Relaxed structures: amorphous SiO2/HfO2 with an oxide layer of 75% Gd and 25% Sc

Each slab has the added oxide between SiO2 below and HfO2 above. Learned potentials melted, quenched and relaxed it. DFT then relaxed only its middle, for up to 12 steps.

A slab (Gd6Hf24O108Sc2Si24), relaxed in r2SCAN:
164
Lattice="10.5 0 0 0 10.5 0 0 0 29" pbc="T T F"
O 2.17 0.05 5.249
O 9.89 1.242 5.208
O 4.675 0.869 5.274
O 7.197 1.579 5.451
O 4.207 8.718 5.611
O 5.341 3.475 5.729
Si 0.76 0.581 5.902
Si 3.661 10.243 5.879
Si 5.706 1.906 5.994
O 4.379 6.017 5.988
O 2.787 3.875 6.091
Si 8.631 1.666 6.202
Si 4.265 4.461 6.443
Si 4.683 7.5 6.601
O 0.191 9.733 6.608
O 1.183 1.843 6.827
O 8.65 3.185 6.791
O 0.354 4.46 6.759
O 6.298 7.531 6.863
Si 1.56 3.396 7.038
O 8.454 5.859 7.165
O 8.646 0.603 7.444
Si 9.352 4.511 7.394
O 3.704 10.429 7.504
O 5.608 1.663 7.611
Si 7.62 7.162 7.75
O 8.622 8.437 7.747
Si 9.533 9.768 7.751
O 3.813 7.754 7.957
O 4.452 4.374 8.068
Si 4.726 0.668 8.534
O 2.054 3.38 8.583
O 9.582 4.357 8.991
Si 3.189 4.393 9.079
O 2.505 5.841 9.076
O 7.181 6.857 9.277
Si 3.017 7.352 9.294
O 10.088 9.863 9.254
O 3.775 1.475 9.552
O 5.738 10.431 9.564
O 1.84 8.299 9.905
O 3.73 3.884 10.524
Si 9.627 4.488 10.577
O 8.049 0.243 10.693
Si 9.366 9.749 10.706
Si 7.796 6.969 10.787
O 3.77 7.31 10.788
Si 3.4 2.26 10.875
O 9.058 5.943 10.992
O 8.62 8.34 10.971
Si 6.443 0.142 11.059
O 0.644 4.356 11.093
O 1.852 2.118 11.207
O 8.717 3.496 11.431
Si 2.365 8.109 11.501
O 6.565 1.646 11.849
O 10.303 10.386 11.823
O 6.715 6.461 11.86
Si 1.33 3.344 12.149
O 5.821 9.666 12.117
O 4.159 1.915 12.237
Gd 4.442 5.653 12.284
O 1.531 6.966 12.307
O 2.654 9.408 12.335
Gd 8.861 1.575 12.579
O 5.864 4.026 12.733
Si 5.552 2.463 12.858
O 2.513 4.123 12.958
Gd 8.045 5.009 13.182
O 0.403 2.62 13.29
O 4.096 7.226 13.609
O 10.29 5.489 13.781
Si 0.784 6.801 13.811
Gd 4.412 9.468 13.888
Gd 0.953 10.31 13.916
O 8.461 10.415 13.922
O 8.008 2.955 14.296
O 0.342 8.25 14.303
O 5.589 2.041 14.422
O 2.834 0.101 14.742
Gd 1.357 4.038 14.909
O 1.841 6.197 14.937
O 7.67 5.74 15.131
Si 6.878 2.53 15.381
Sc 3.723 6.689 15.497
O 4.363 4.843 15.694
Hf 8.379 10.169 15.789
O 10.151 0.72 15.89
O 4.858 8.332 15.914
O 8.238 8.193 16.05
O 7.095 1.145 16.208
Si 7.838 6.684 16.357
O 6.597 3.541 16.621
O 1.181 3.417 17.035
O 6.519 6.533 17.381
Hf 5.144 4.64 17.48
O 8.986 6.24 17.554
O 3.901 6.489 17.699
O 6.473 9.802 17.711
Hf 10.441 1.128 17.831
O 4.206 2.854 17.757
O 9.3 2.923 17.847
O 1.049 6.438 17.798
O 1.128 9.809 17.765
O 3.915 9.946 17.805
O 9.161 9.92 17.838
Sc 5.22 1.015 17.89
Hf 5.16 8.27 17.888
Hf 0.042 4.654 18.121
Hf 0.052 8.185 18.169
O 1.543 1.394 19.039
O 6.718 4.57 19.113
O 6.74 1.309 19.226
Hf 2.843 2.937 19.234
Hf 2.574 9.973 19.224
Hf 7.915 2.924 19.27
Hf 7.714 6.343 19.287
Hf 2.612 6.411 19.258
Hf 7.748 9.916 19.265
O 1.488 4.542 19.462
O 6.683 8.056 19.456
O 3.996 4.714 19.623
O 1.443 8.161 19.581
O 9.261 1.115 19.693
O 3.976 1.16 19.717
O 9.223 4.724 19.731
O 9.215 8.061 19.667
O 3.938 8.154 19.666
O 2.832 2.899 21.341
O 8.082 2.892 21.337
O 2.824 6.408 21.345
O 8.076 6.402 21.337
O 2.822 9.906 21.342
O 8.073 9.903 21.335
O 0.11 2.9 21.529
O 5.359 2.901 21.529
O 0.102 6.402 21.536
O 5.351 6.403 21.538
O 0.1 9.903 21.536
O 5.35 9.901 21.537
Hf 4.238 1.153 21.824
Hf 9.488 1.152 21.821
Hf 4.242 4.65 21.825
Hf 9.493 4.648 21.82
Hf 4.236 8.154 21.83
Hf 9.487 8.153 21.822
Hf 1.575 2.9 22.923
Hf 6.827 2.897 22.92
Hf 1.573 6.402 22.927
Hf 6.826 6.4 22.922
Hf 1.571 9.903 22.926
Hf 6.823 9.901 22.922
O 8.116 1.147 23.295
O 2.866 1.153 23.298
O 5.676 1.154 23.35
O 0.43 4.65 23.349
O 5.682 4.648 23.35
O 8.121 4.647 23.288
O 2.87 4.651 23.294
O 0.424 8.153 23.349
O 2.865 8.158 23.302
O 8.117 8.152 23.292
O 0.424 1.156 23.351
O 5.677 8.151 23.352

A slab (Gd6Hf24O108Sc2Si24), relaxed in r2SCAN:
164
Lattice="10.5 0 0 0 10.5 0 0 0 29" pbc="T T F"
O 2.688 8.373 5.094
O 5.634 8.903 5.134
O 8.114 7.74 5.191
O 8.917 5.226 5.426
O 0.233 7.231 5.415
O 9.83 2.774 5.638
O 7.098 3.295 5.842
O 2.514 5.866 5.764
Si 4.132 8.754 5.796
O 1.936 1.716 5.914
Si 9.237 6.753 5.854
Si 1.753 7.309 5.941
Si 7.04 8.724 5.938
O 4.581 2.198 6.104
Si 8.638 3.799 6.139
O 4.945 4.82 6.084
O 7.721 10.191 6.157
O 3.812 10.216 6.404
O 10.269 0.332 6.51
Si 0.407 1.832 6.466
Si 5.612 3.394 6.508
Si 3.354 1.25 6.615
Si 3.883 5.871 6.659
O 4.424 7.41 6.684
Si 8.854 0.055 7.27
O 9.16 6.843 7.477
O 6.888 8.104 7.459
O 1.863 7.658 7.561
O 8.757 3.938 7.766
O 0.353 2.418 8.004
O 8.46 1.379 8.12
O 5.71 3.415 8.112
O 3.043 1.366 8.184
O 3.432 5.638 8.214
Si 8.254 7.881 8.331
O 9.001 9.326 8.314
Si 9.342 2.672 8.597
Si 2.546 6.866 8.839
Si 5.225 3.321 9.682
Si 3.167 1.331 9.766
O 1.411 6.163 9.769
O 3.395 7.887 9.78
O 8.088 7.493 9.899
O 4.692 1.786 10.094
O 3.975 4.191 10.14
O 9.649 2.802 10.159
O 2.795 10.376 10.31
O 2.014 2.299 10.445
O 6.543 3.688 10.586
Si 2.751 8.892 10.887
Si 0.489 2.457 11.041
Si 0.988 6.729 11.242
O 1.223 8.358 11.165
Si 8.444 7.033 11.431
O 9.934 6.38 11.467
O 0.06 1.068 11.804
Sc 2.905 4.258 11.797
O 7.4 5.876 11.839
O 0.683 3.702 12.016
Si 6.524 4.508 12.004
O 2.035 6.081 12.302
O 3.493 8.889 12.322
O 4.993 4.717 12.504
O 8.478 8.182 12.582
Si 0.414 0.706 13.344
O 7.18 3.694 13.264
O 2.001 0.287 13.488
Gd 9.492 3.769 13.623
O 2.964 3.714 13.746
Si 2.849 9.361 13.743
O 9.996 9.991 13.94
Si 8.629 8.959 14.015
O 0.273 2.024 14.239
Sc 5.09 3.718 14.344
O 1.724 8.326 14.303
O 7.305 9.742 14.349
O 0.008 5.439 14.413
Gd 2.192 5.888 14.613
O 3.939 9.547 14.853
O 4.598 1.926 15.082
Gd 2.399 2.189 15.312
O 9.257 8.122 15.304
O 4.296 5.285 15.398
Gd 5.704 10.463 15.612
O 9.004 3.558 15.895
Hf 0.497 8.984 15.87
O 1.378 0.38 16.363
O 6.562 4.002 16.363
O 1.683 4.21 16.367
O 1.153 7.161 16.445
O 7.171 1.41 16.536
Gd 9.992 5.557 16.513
Si 7.763 2.913 16.717
O 6.186 7.266 16.721
Hf 5.423 5.52 16.986
O 3.07 2.231 18.049
O 0.327 9.259 17.969
O 5.664 9.873 17.962
O 3.542 5.796 18.13
O 8.646 6.526 18.057
O 8.379 2.563 18.238
Hf 2.084 4.086 18.269
Hf 1.667 0.588 18.391
Hf 7.064 7.835 18.411
O 2.941 9.513 18.355
O 8.153 9.54 18.39
Gd 1.792 7.564 18.558
Hf 6.908 0.876 18.67
O 5.793 2.589 18.685
O 0.604 5.43 18.702
O 0.714 2.712 18.779
O 6.122 5.633 18.911
Hf 4.396 9.528 19.73
O 0.241 0.539 19.835
Hf 4.289 2.27 19.811
Hf 9.574 2.385 19.835
Hf 9.496 6.08 19.836
O 5.577 7.897 19.783
Hf 9.631 9.372 19.75
Hf 4.519 6.097 19.92
O 0.236 7.696 20.075
O 5.54 0.619 20.186
O 3.344 4.167 20.174
O 2.986 0.703 20.253
O 8.275 0.8 20.277
O 8.792 4.216 20.337
O 3.189 7.647 20.327
O 8.222 7.686 20.312
O 4.303 2.45 21.948
O 4.309 5.942 21.948
O 9.558 5.945 21.947
O 9.557 9.442 21.949
O 9.554 2.442 21.95
O 4.308 9.44 21.95
O 1.778 2.443 22.145
O 7.028 2.443 22.144
O 1.784 5.945 22.139
O 7.033 5.945 22.147
O 1.781 9.444 22.145
O 7.031 9.442 22.141
Hf 2.894 0.694 22.434
Hf 8.145 0.694 22.434
Hf 2.897 4.194 22.432
Hf 8.145 4.194 22.433
Hf 2.9 7.694 22.433
Hf 8.149 7.694 22.435
Hf 0.308 2.442 23.534
Hf 5.557 2.444 23.531
Hf 0.315 5.943 23.529
Hf 5.562 5.943 23.533
Hf 0.312 9.441 23.533
Hf 5.565 9.442 23.532
O 4.268 0.699 23.902
O 9.517 0.694 23.907
O 4.265 4.197 23.908
O 9.518 4.196 23.904
O 4.273 7.693 23.908
O 9.524 7.695 23.907
O 1.458 0.692 23.961
O 6.708 0.692 23.957
O 1.458 4.194 23.955
O 6.707 4.192 23.958
O 1.464 7.692 23.956
O 6.714 7.695 23.959

A slab (Gd6Hf24O108Sc2Si24), relaxed in r2SCAN:
164
Lattice="10.5 0 0 0 10.5 0 0 0 29" pbc="T T F"
O 8.064 9.692 5.062
O 6.904 7.275 5.303
O 8.141 2.042 5.503
O 1.685 6.778 5.573
O 9.667 7.594 5.577
O 1.143 9.414 5.567
O 4.306 6.373 5.699
Si 8.178 8.204 5.767
O 1.596 1.596 5.881
O 2.412 4.269 5.941
Si 8.206 0.493 6.057
Si 0.683 7.931 6.101
Si 2.838 5.842 6.227
O 10.346 3.455 6.256
Si 0.858 0.258 6.449
Si 5.647 7.048 6.355
Si 1.409 3.101 6.514
O 9.749 0.4 6.571
Si 8.802 3.103 6.58
O 8.108 4.556 6.755
O 5.395 8.51 7.085
O 6.993 0.261 7.152
O 7.948 8.412 7.388
O 6.148 6.028 7.504
O 0.767 7.976 7.731
O 2.857 6.079 7.821
Si 6.639 9.309 7.82
O 8.52 2.298 7.976
O 1.36 10.481 7.972
O 1.627 2.932 8.101
Si 7.375 5.182 8.072
Si 0.899 9.18 8.822
O 6.852 3.969 9.006
O 8.36 6.08 9.057
Si 3.266 5.779 9.305
Si 7.659 2.59 9.351
O 3.583 4.207 9.384
O 6.286 8.963 9.391
Si 2.552 2.916 9.478
O 6.405 1.571 9.637
O 4.421 6.871 9.615
O 10.024 9.537 9.606
O 3.679 1.705 9.678
O 2.014 8.844 9.974
O 1.969 6.02 10.276
Si 5.575 7.768 10.262
Si 5.069 1.729 10.544
O 8.662 2.739 10.562
Si 8.207 6.454 10.635
O 1.548 2.998 10.717
O 6.613 6.685 10.903
O 8.803 7.9 11.178
Si 9.553 9.366 11.151
O 5.122 3.081 11.431
O 4.958 8.429 11.61
Si 1.967 8.847 11.599
O 5.184 0.545 11.658
O 8.934 5.463 11.672
O 8.887 0.123 11.836
Gd 10.221 3.456 11.788
Si 2.242 5.935 11.868
O 3.744 5.335 12.037
O 0.41 8.93 12.019
O 2.892 10.006 12.209
O 2.497 7.488 12.348
Si 4.503 9.815 12.4
Si 4.619 4.027 12.604
O 0.983 5.378 12.678
Gd 9.831 6.798 13.313
O 5.801 4.767 13.383
O 3.51 3.327 13.579
Gd 5.087 6.814 13.645
Sc 8.832 0.646 13.798
O 9.831 2.49 13.817
O 8.978 8.927 13.919
O 4.889 9.359 13.883
O 7.079 0.946 14.692
O 3.499 5.712 14.89
O 0.777 8.121 14.872
Si 3.203 4.054 15.027
O 9.286 5.35 15.022
O 6.623 7.317 15.115
Si 9.912 8.942 15.25
Sc 10.176 3.475 15.523
O 1.651 3.981 15.497
O 9.915 0.022 15.657
Gd 5.986 9.562 15.768
Hf 6.539 2.461 15.975
O 4.345 3.459 16.013
O 6.79 4.46 16.249
Hf 7.802 6.132 16.198
Gd 2.261 7.07 16.16
O 9.159 7.933 16.275
O 5.178 1.009 16.472
O 8.572 2.29 16.518
O 4.074 8.266 16.551
Hf 9.567 0.877 17.643
O 0.489 2.331 17.756
O 0.815 6.848 17.833
Gd 4.912 4.543 17.887
O 8.236 9.682 17.859
O 6.235 2.64 18.049
O 8.63 6.256 18.03
O 6.097 6.508 18.003
O 0.348 9.729 18.081
O 3.337 6.094 18.225
O 5.593 9.691 18.228
Hf 9.626 8.033 18.307
Hf 4.681 1.188 18.398
Hf 4.611 7.869 18.462
O 2.918 0.429 18.785
O 3.542 2.914 18.802
O 8.421 1.177 19.354
Hf 1.645 2.65 19.36
Hf 1.779 6.396 19.511
O 2.975 8.185 19.587
Hf 1.631 9.755 19.631
Hf 7.147 9.756 19.577
Hf 7.374 2.864 19.736
Hf 7.36 6.155 19.654
O 8.45 4.441 19.801
O 8.316 8.046 19.849
O 1.089 4.511 19.903
O 5.902 4.553 20.029
O 0.687 1.021 20.149
O 5.855 1.006 20.09
O 0.475 7.96 20.083
O 5.836 8.014 20.132
O 1.8 2.766 21.726
O 7.056 2.762 21.734
O 1.804 6.261 21.726
O 7.055 6.256 21.731
O 1.8 9.759 21.725
O 7.049 9.765 21.733
O 4.525 2.762 21.919
O 9.776 2.766 21.93
O 4.528 6.262 21.927
O 9.777 6.265 21.923
O 4.524 9.764 21.928
O 9.77 9.762 21.918
Hf 0.386 1.012 22.206
Hf 5.64 1.014 22.217
Hf 0.391 4.516 22.211
Hf 5.642 4.511 22.214
Hf 0.39 8.015 22.208
Hf 5.638 8.013 22.214
Hf 3.052 2.761 23.31
Hf 8.304 2.763 23.321
Hf 3.052 6.261 23.314
Hf 8.305 6.262 23.316
Hf 3.049 9.762 23.312
Hf 8.303 9.761 23.314
O 1.753 1.012 23.678
O 4.194 1.016 23.738
O 7.006 1.016 23.693
O 9.448 1.008 23.734
O 1.754 4.517 23.689
O 4.197 4.508 23.733
O 7.007 4.512 23.692
O 9.45 4.517 23.739
O 1.757 8.014 23.683
O 4.198 8.011 23.738
O 7.009 8.012 23.684
O 9.451 8.015 23.736

A slab (Gd6Hf24O108Sc2Si24), relaxed in r2SCAN:
164
Lattice="10.5 0 0 0 10.5 0 0 0 29" pbc="T T F"
O 3.106 8.949 5.102
O 0.48 10.253 5.131
O 5.95 8.423 5.253
O 4.925 0.256 5.583
O 8.492 9.428 5.69
O 8.967 1.576 5.832
Si 4.584 9.181 5.78
Si 1.683 9.349 5.825
O 7.892 6.78 5.928
Si 9.61 0.079 6.01
Si 7.364 8.308 6.098
O 0.907 7.991 6.219
O 6.48 2.259 6.346
O 8.209 4.13 6.522
O 10.202 5.732 6.641
Si 5.309 1.259 6.787
Si 8.014 2.541 6.754
Si 8.597 5.654 6.872
O 2.145 10.183 7.137
O 3.987 2.076 7.155
Si 0.682 6.831 7.297
O 4.511 8.769 7.374
O 10.131 0.107 7.567
O 2.105 6.207 7.669
O 7.072 8.589 7.681
O 5.833 0.377 8.05
Si 1.116 0.447 8.13
O 1.533 2.036 8.115
O 8.243 2.182 8.325
Si 5.747 9.278 8.319
Si 3.064 2.583 8.353
O 3.358 4.165 8.421
O 8.265 6.064 8.422
O 0.012 7.313 8.702
Si 2.675 5.5 8.988
Si 9.153 6.886 9.489
O 1.272 0.01 9.654
O 3.707 1.878 9.694
O 3.803 6.499 9.687
O 8.404 8.27 9.651
O 5.192 8.719 9.739
Si 7.831 1.863 9.867
O 7.935 0.254 9.954
O 1.468 5.216 10.011
O 6.32 2.37 10.241
Si 3.913 7.905 10.473
O 2.367 8.438 10.61
Si 8.492 9.449 10.68
Si 4.886 1.806 10.819
O 8.862 2.378 11.035
O 9.279 6.266 10.983
Si 1.234 9.605 10.979
O 5.189 0.247 11.199
O 10.043 9.557 11.216
Si 1.685 4.685 11.549
O 1.444 3.117 11.583
O 7.329 9.027 11.752
O 3.185 5.098 11.963
O 4.654 8.183 11.983
Si 5.769 9.455 11.955
O 4.27 2.465 12.153
O 1.718 10.232 12.364
O 0.619 5.409 12.542
Si 9.852 6.387 12.523
Si 9.034 2.1 12.642
Sc 2.128 1.698 12.685
O 8.041 0.793 12.993
O 10.129 7.832 13.09
O 10.43 1.568 13.271
Sc 4.317 4.269 13.289
O 6.226 4.817 13.308
O 8.473 3.341 13.47
O 5.825 9.857 13.545
O 8.749 5.849 13.681
Gd 9.902 9.815 13.893
Si 7.637 4.612 13.986
Si 6.91 0.465 14.187
O 2.758 2.264 14.462
O 3.722 5.743 14.567
Gd 4.456 7.968 14.618
O 6.187 1.78 14.683
O 7.795 10.162 15.269
O 0.697 6.45 15.374
O 7.701 4.763 15.616
O 3.998 9.945 15.564
O 0.52 10.262 15.641
Hf 9.367 6.192 15.833
Gd 4.416 1.672 15.95
O 6.125 7.844 15.902
Hf 2.395 5.753 16.034
Gd 1.157 2.065 16.089
O 0.101 4.062 16.38
O 3.099 7.593 16.424
O 9.069 8.097 16.357
O 3.119 3.768 16.591
Hf 7.123 9.037 17.037
Hf 3.578 9.375 17.448
Hf 10.398 9.561 17.431
O 2.895 0.987 17.462
Gd 7.058 4.173 17.784
O 8.965 5.681 17.787
O 5.52 10.187 17.787
O 0.173 1.096 17.867
O 5.691 2.451 17.861
O 5.128 5.251 18.016
O 1.836 5.551 18.043
O 8.564 10.22 17.998
O 1.737 9.365 18.306
Hf 0.013 4.279 18.361
Hf 3.419 4.089 18.565
O 7.069 7.775 18.732
O 1.484 3.051 18.823
O 8.88 3.058 18.776
O 4.027 7.964 18.902
O 10.185 8.023 18.901
Hf 1.934 1.102 19.31
Hf 5.262 1.13 19.355
Hf 8.972 1.149 19.37
Hf 5.359 6.637 19.437
Gd 1.839 7.298 19.443
Hf 8.763 6.823 19.494
O 3.737 2.497 19.661
O 3.62 0.008 19.907
O 7.126 5.448 19.906
O 7.106 0.573 19.981
O 3.617 5.54 20.017
O 10.443 5.548 19.967
O 0.136 0.259 20.062
O 1.849 1.437 21.584
O 5.35 1.437 21.588
O 8.85 1.438 21.588
O 1.851 6.689 21.593
O 5.35 6.684 21.591
O 8.854 6.689 21.59
O 1.854 4.161 21.783
O 5.353 4.158 21.785
O 8.853 4.161 21.788
O 1.853 9.409 21.786
O 5.354 9.408 21.782
O 8.852 9.409 21.784
Hf 0.102 0.024 22.069
Hf 3.604 0.022 22.068
Hf 7.104 0.024 22.071
Hf 0.103 5.276 22.075
Hf 3.603 5.275 22.073
Hf 7.103 5.273 22.073
Hf 1.853 2.686 23.17
Hf 5.352 2.686 23.174
Hf 8.853 2.686 23.174
Hf 1.852 7.939 23.178
Hf 5.352 7.937 23.174
Hf 8.852 7.938 23.175
O 0.102 1.391 23.541
O 3.602 1.39 23.539
O 7.103 1.39 23.545
O 0.102 6.643 23.549
O 3.604 6.641 23.547
O 7.103 6.641 23.544
O 0.105 3.832 23.598
O 3.602 3.832 23.598
O 7.101 3.832 23.6
O 0.102 9.085 23.598
O 3.604 9.083 23.599
O 7.101 9.083 23.599

A slab (Gd6Hf24O108Sc2Si24), relaxed in r2SCAN:
164
Lattice="10.5 0 0 0 10.5 0 0 0 29" pbc="T T F"
O 5.563 3.87 5.269
O 8.309 4.967 5.283
O 2.836 3.386 5.503
O 0.028 6.51 5.542
O 0.514 9.245 5.658
O 0.252 3.848 5.766
O 1.137 1.319 5.96
Si 7.028 4.199 5.971
Si 9.777 5.136 6.005
Si 4.324 3.213 6.145
O 6.629 0.207 6.163
O 9.182 0.542 6.182
O 7.637 2.713 6.179
Si 1.472 2.885 6.239
O 4.456 1.588 6.274
O 4.326 9.26 6.322
Si 0.607 7.782 6.372
Si 0.201 0.11 6.493
Si 5.103 0.162 6.715
Si 7.81 1.194 6.678
O 2.194 7.564 6.691
O 6.644 5.121 7.266
Si 3.623 8.075 7.261
O 4.559 6.758 7.475
O 4.365 4.037 7.567
O 9.522 5.233 7.592
O 10.154 7.907 7.696
O 1.792 2.909 7.831
Si 5.218 5.362 8.034
O 0.399 10.289 8.115
O 5.194 0.178 8.323
O 7.838 1.337 8.28
O 3.38 8.829 8.687
Si 10.381 8.952 8.928
Si 9.274 4.822 9.132
O 5.916 8.164 9.341
Si 4.838 9.39 9.277
Si 1.336 3.088 9.355
O 8.109 3.704 9.353
O 0.158 4.139 9.612
O 5.56 5.528 9.587
Si 7.604 2.19 9.691
O 9.097 9.444 9.851
O 0.85 1.674 10.03
O 9.06 6.146 10.039
O 2.585 3.645 10.224
O 6.053 2.253 10.318
O 0.772 8.585 10.259
Si 5.717 6.931 10.438
O 4.869 9.955 10.753
O 8.439 1.667 11.026
Si 10.008 9.156 11.186
O 4.389 7.118 11.261
O 2.578 0.256 11.43
O 7.01 6.846 11.429
Si 1.254 1.123 11.483
Si 8.596 6.561 11.568
Si 2.706 3.703 11.837
Si 5.488 2.438 11.855
Si 4.008 10.308 12.031
O 0.099 10.49 12.032
O 4.302 3.521 12.074
O 9.349 7.993 12.052
O 1.614 2.495 12.367
O 4.811 1.126 12.617
Si 8.125 1.8 12.644
O 2.154 4.985 12.633
O 9.052 5.465 12.619
O 6.786 2.745 12.769
Gd 3.354 7.039 13.124
O 3.92 9.29 13.228
O 7.721 0.324 13.251
O 9.27 2.446 13.575
Gd 0.142 4.463 13.652
O 1.658 7.89 14.144
Gd 0.551 9.697 14.429
Si 7.55 9.846 14.579
O 2.362 0.548 14.672
O 8.875 8.965 14.692
O 6.14 9.077 14.705
Gd 4.52 0.306 15.06
O 3.963 6.543 15.183
O 0.526 3.262 15.526
O 0.213 5.834 15.468
O 7.284 6.816 15.712
O 7.424 0.375 15.886
Gd 9.068 1.995 15.959
O 3.815 2.48 15.998
Sc 9.156 7.253 16.037
Hf 1.924 1.855 16.124
Hf 5.521 7.448 16.103
Sc 2.101 7.473 16.111
O 0.189 0.61 16.169
O 0.349 8.512 16.348
O 3.938 9.027 16.288
Hf 0.317 4.667 17.191
Gd 3.787 4.336 17.514
O 9.358 3.324 17.619
O 2.021 5.942 17.595
O 5.221 6.024 17.563
O 5.416 0.587 17.744
O 1.797 3.264 17.726
O 9.423 6.042 17.672
O 2.224 0.63 17.799
O 8.985 0.73 18.012
O 5.893 8.492 18.023
O 2.103 8.598 18.023
O 8.717 8.602 17.985
Hf 7.284 10.073 17.956
Hf 0.24 9.742 18.056
Hf 3.837 9.667 18.288
O 3.951 2.94 19.184
O 7.196 2.831 19.293
Hf 5.555 1.789 19.446
Hf 2.001 1.994 19.427
Hf 9.151 2.217 19.398
Hf 5.415 6.869 19.369
Hf 9.193 6.984 19.38
Hf 2.019 7.062 19.419
O 0.248 8.308 19.514
O 3.871 8.2 19.649
O 0.415 0.515 19.737
O 7.083 0.191 19.822
O 0.366 3.063 19.817
O 3.751 5.693 19.798
O 7.305 6.23 19.805
O 3.789 0.465 19.887
O 0.347 5.821 19.855
O 2.038 1.649 21.481
O 5.543 1.647 21.48
O 9.042 1.651 21.481
O 2.047 6.9 21.494
O 5.546 6.899 21.494
O 9.049 6.904 21.5
O 2.042 4.373 21.686
O 5.545 4.372 21.683
O 9.045 4.376 21.689
O 2.047 9.62 21.678
O 5.545 9.618 21.679
O 9.046 9.622 21.687
Hf 0.297 0.238 21.963
Hf 3.796 0.236 21.961
Hf 7.294 0.236 21.965
Hf 0.295 5.491 21.982
Hf 3.795 5.488 21.974
Hf 7.295 5.49 21.98
Hf 2.042 2.898 23.069
Hf 5.543 2.898 23.068
Hf 9.042 2.898 23.07
Hf 2.048 8.153 23.076
Hf 5.546 8.152 23.077
Hf 9.048 8.155 23.083
O 0.29 1.603 23.438
O 3.793 1.605 23.432
O 7.292 1.603 23.437
O 3.798 6.856 23.449
O 0.293 4.045 23.503
O 3.793 4.046 23.498
O 7.292 4.045 23.502
O 0.303 6.857 23.458
O 7.296 6.857 23.455
O 0.3 9.301 23.496
O 3.796 9.301 23.497
O 7.294 9.3 23.498

A slab (Gd6Hf24O108Sc2Si24), relaxed in r2SCAN:
164
Lattice="10.5 0 0 0 10.5 0 0 0 29" pbc="T T F"
O 8.124 0.929 5.158
O 7.974 6.078 5.301
O 0.269 1.223 5.43
O 9.106 3.44 5.358
O 7.489 8.835 5.375
O 5.513 0.102 5.471
Si 9.298 1.867 5.796
Si 7.098 10.354 5.819
O 2.879 0.58 5.97
O 4.642 2.486 6.062
Si 8.251 4.642 6.08
O 5.643 7.14 6.095
Si 7.268 7.373 6.055
O 1.047 9.253 6.234
O 6.774 4.021 6.28
O 4.247 4.987 6.317
Si 1.318 0.357 6.35
Si 4.408 0.924 6.354
O 2.831 7.26 6.414
Si 5.257 3.793 6.749
Si 4.265 6.544 6.737
Si 1.547 7.996 7.141
O 7.22 0.104 7.431
O 9.171 1.807 7.416
O 0.276 7.023 7.423
O 9.016 5.047 7.469
O 8.074 7.434 7.489
O 4.71 0.629 7.944
O 1.049 0.831 7.887
Si 9.333 6.546 8.043
O 5.75 8.758 8.248
O 5.366 3.629 8.361
O 4.401 6.579 8.359
O 2.059 8.61 8.548
Si 6.03 10.327 8.485
Si 10.263 1.562 8.568
O 0.326 3.062 8.873
O 2.837 3.448 8.921
Si 5.09 7.659 9.338
Si 4.287 3.065 9.353
O 9.582 6.584 9.632
Si 1.443 3.583 9.896
O 6.263 0.168 10.002
O 9.611 1.184 10.025
O 1.32 5.174 10.059
Si 2.338 8.724 10.138
O 6.13 6.839 10.24
O 3.95 8.335 10.313
O 4.817 2.312 10.601
Si 0.383 6.369 10.624
O 1.279 7.678 10.758
O 2.136 10.152 10.795
Si 6.001 1.267 11.161
O 1.659 2.686 11.187
O 7.384 2.045 11.256
Si 8.998 2.1 11.291
O 9.296 3.701 11.291
Si 6.304 6.454 11.843
O 7.758 5.763 11.988
O 10.321 5.984 12.076
Gd 1.329 0.878 12.341
O 5.272 5.229 12.283
O 5.408 0.594 12.445
Si 9.091 4.958 12.352
O 6.076 7.801 12.646
O 9.571 1.465 12.661
Gd 4.458 9.078 13.176
O 2.599 7.95 13.252
O 6.427 3.224 13.713
O 2.914 0.485 13.751
Si 5.517 4.598 13.797
O 9.183 4.442 13.883
Gd 4.798 1.711 14.403
O 4.124 4.014 14.499
Gd 8.36 2.208 14.612
O 6.046 5.766 14.721
Si 1.855 7.86 14.653
O 0.733 9.099 14.835
O 5.324 10.062 14.973
O 1.103 6.502 15.059
O 8.294 10.432 15.197
O 1.277 3.911 15.401
O 8.908 6.962 15.451
O 0.503 1.29 15.583
Hf 10.098 5.355 15.6
Sc 2.197 0.213 15.681
O 3.026 8.271 15.775
Hf 9.422 8.876 15.802
O 6.54 1.822 16.107
O 3.301 1.903 16.067
O 9.502 3.287 16.175
Si 0.517 2.74 16.272
Hf 3.188 3.899 16.308
Hf 6.591 10.317 16.442
Gd 6.754 6.497 16.569
O 7.488 8.553 16.869
O 7.546 4.668 17.294
O 4.814 3.901 17.489
O 2.69 5.509 17.54
O 2.087 9.966 17.529
O 10.074 8.89 17.629
O 1.36 2.977 17.672
O 10.234 5.525 17.684
Hf 3.444 8.279 17.745
O 4.884 9.843 17.696
Sc 6.565 2.974 17.831
O 8.062 0.129 18.038
O 4.965 7.041 17.97
O 8.495 2.837 18.721
Hf 1.299 5.592 18.927
O 7.883 6.742 18.866
O 1.741 7.546 18.861
Hf 8.186 8.647 18.868
Hf 8.513 4.862 19.09
Hf 1.047 9.572 19.123
Gd 4.691 5.266 19.238
O 6.266 1.551 19.307
O 0.07 1.043 19.354
Hf 4.747 0.274 19.489
O 3.172 1.505 19.49
Hf 8.387 1.165 19.606
Hf 1.504 2.425 19.596
O 6.611 4.309 19.842
O 3.161 9.343 19.848
O 2.718 4.23 19.883
O 10.366 4.21 19.925
O 6.611 9.413 19.942
O 9.775 9.154 20.021
O 1.311 0.212 21.555
O 4.811 0.219 21.551
O 8.311 0.219 21.553
O 1.315 5.462 21.558
O 4.812 5.47 21.556
O 8.311 5.471 21.559
O 1.313 2.936 21.749
O 8.315 2.945 21.747
O 1.312 8.186 21.74
O 4.812 2.944 21.752
O 4.813 8.193 21.753
O 8.311 8.193 21.752
Hf 3.062 4.058 22.041
Hf 6.563 4.062 22.037
Hf 10.066 4.06 22.04
Hf 3.061 9.306 22.033
Hf 6.561 9.31 22.039
Hf 10.063 9.308 22.034
Hf 1.311 1.468 23.14
Hf 4.811 1.471 23.137
Hf 8.312 1.475 23.136
Hf 1.312 6.723 23.138
Hf 4.811 6.721 23.142
Hf 8.312 6.725 23.143
O 3.061 0.176 23.505
O 6.559 0.181 23.508
O 10.061 0.178 23.507
O 3.065 5.429 23.512
O 6.56 5.431 23.511
O 10.062 5.431 23.511
O 3.06 2.618 23.569
O 6.564 2.622 23.561
O 10.062 2.621 23.566
O 3.057 7.871 23.564
O 6.562 7.873 23.57
O 10.066 7.873 23.563
